Relaxed crystal structures

Nb2Co21B6 (Fm-3m), relaxed in revTPSS:
{"group": "Fm-3m", "cell": {"a": 10.372}, "sites": [["Nb", "8c", 0.25, 0.25, 0.25], ["Co", "4a", 0, 0, 0], ["Co", "32f", 0.3837, 0.3837, 0.3837], ["Co", "48h", 0, 0.1697, 0.1697], ["B", "24e", 0.2729, 0, 0]]}
